Relaxed surfaces of ZrNb2C3 (P-3m1)

Miller indices refer to the conventional cell with roughly a = 3.2 Å, c = 7.9 Å. A slab's termination, or an adsorbate's site, needn't be the most stable one. Unless it was free, the lattice is the bulk crystal's, which may come from another functional.

A (01-12) slab (12 C, 8 Nb and 4 Zr atoms), relaxed in RPBE:
24
Lattice="3.2378 0 0 0 9.6969 0 0 0 21.9462" pbc="T T F"
C 1.619 1.71 7.482
C 1.619 4.866 7.549
C 1.619 8.004 7.54
Zr 0 9.693 7.57
Nb 0 3.288 7.687
Nb 0 6.44 7.742
C 0 3.297 9.755
C 0 6.472 9.806
C 0 9.643 9.793
Zr 1.619 1.598 9.858
Nb 1.619 4.898 9.881
Nb 1.619 8.072 9.892
Zr 0 3.267 12.088
Nb 0 6.489 12.054
C 1.619 8.09 12.141
Nb 0 9.664 12.065
C 1.619 1.568 12.192
C 1.619 4.919 12.153
Nb 1.619 8.122 14.204
Nb 1.619 1.577 14.259
Zr 1.619 4.869 14.376
C 0 6.558 14.407
C 0 9.696 14.397
C 0 3.155 14.465

A (01-12) slab with O added as an adsorbate (24 C, 16 Nb, 1 O and 8 Zr atoms), relaxed in RPBE with the first 24 atoms held:
49
Lattice="6.4756 0 0 0 9.6969 0 0 0 21.9462" pbc="T T F"
C 1.619 1.71 6.232
C 4.857 1.71 6.232
C 1.619 4.866 6.299
C 4.857 4.866 6.299
C 1.619 8.004 6.29
C 4.857 8.004 6.29
Zr 0 9.693 6.32
Zr 3.238 9.693 6.32
Nb 0 3.288 6.437
Nb 3.238 3.288 6.437
Nb 0 6.44 6.492
Nb 3.238 6.44 6.492
C 0 3.297 8.505
C 3.238 3.297 8.505
C 0 9.643 8.543
C 3.238 9.643 8.543
Zr 1.619 1.598 8.608
Zr 4.857 1.598 8.608
Nb 1.619 4.898 8.631
Nb 4.857 4.898 8.631
C 0 6.472 8.556
C 3.238 6.472 8.556
Nb 1.619 8.072 8.642
Nb 4.857 8.072 8.642
Zr 3.238 3.282 10.846
Nb 0 6.479 10.798
Nb 3.238 6.489 10.795
Nb 0 9.665 10.806
Nb 3.238 9.663 10.803
C 1.616 1.568 10.936
C 4.859 1.568 10.936
Zr 0 3.286 10.88
C 1.622 4.92 10.906
C 4.854 4.921 10.906
C 1.618 8.094 10.876
C 4.857 8.094 10.876
Nb 1.613 8.114 12.938
Nb 4.863 8.114 12.938
Nb 1.661 1.515 12.994
Nb 4.815 1.515 12.994
C 0 6.598 13.099
C 0 9.674 13.126
C 3.238 3.13 13.225
Zr 1.616 4.894 13.173
Zr 4.859 4.894 13.173
C 3.238 6.532 13.158
C 3.238 9.679 13.162
C 0 3.11 13.323
O 0 3.976 14.439

A (01-12) slab with O added as an adsorbate (24 C, 16 Nb, 1 O and 8 Zr atoms), relaxed in RPBE with the first 24 atoms held:
49
Lattice="6.4756 0 0 0 9.6969 0 0 0 21.9462" pbc="T T F"
C 1.619 1.71 6.232
C 4.857 1.71 6.232
C 1.619 4.866 6.299
C 4.857 4.866 6.299
C 1.619 8.004 6.29
C 4.857 8.004 6.29
Zr 0 9.693 6.32
Zr 3.238 9.693 6.32
Nb 0 3.288 6.437
Nb 3.238 3.288 6.437
Nb 0 6.44 6.492
Nb 3.238 6.44 6.492
C 0 3.297 8.505
C 3.238 3.297 8.505
C 0 9.643 8.543
C 3.238 9.643 8.543
Zr 1.619 1.598 8.608
Zr 4.857 1.598 8.608
Nb 1.619 4.898 8.631
Nb 4.857 4.898 8.631
C 0 6.472 8.556
C 3.238 6.472 8.556
Nb 1.619 8.072 8.642
Nb 4.857 8.072 8.642
Zr 0.004 3.27 10.839
Zr 3.234 3.27 10.839
Nb 0.034 6.521 10.824
Nb 3.204 6.521 10.824
Nb 0.049 9.618 10.831
Nb 3.189 9.618 10.831
C 1.619 1.562 10.939
C 4.857 1.571 10.941
C 1.619 4.919 10.907
C 4.857 4.912 10.897
C 1.619 8.091 10.889
C 4.857 8.089 10.898
Nb 1.619 1.579 13.015
Nb 4.857 1.569 12.993
Nb 4.857 8.106 12.98
C 3.253 0.01 13.141
C 6.46 0.01 13.141
Zr 1.619 4.873 13.14
Zr 4.857 4.871 13.123
C 0.003 3.149 13.199
C 3.235 3.149 13.199
C 3.258 6.544 13.156
C 6.455 6.544 13.156
Nb 1.619 8.128 13.599
O 1.619 8.118 15.331
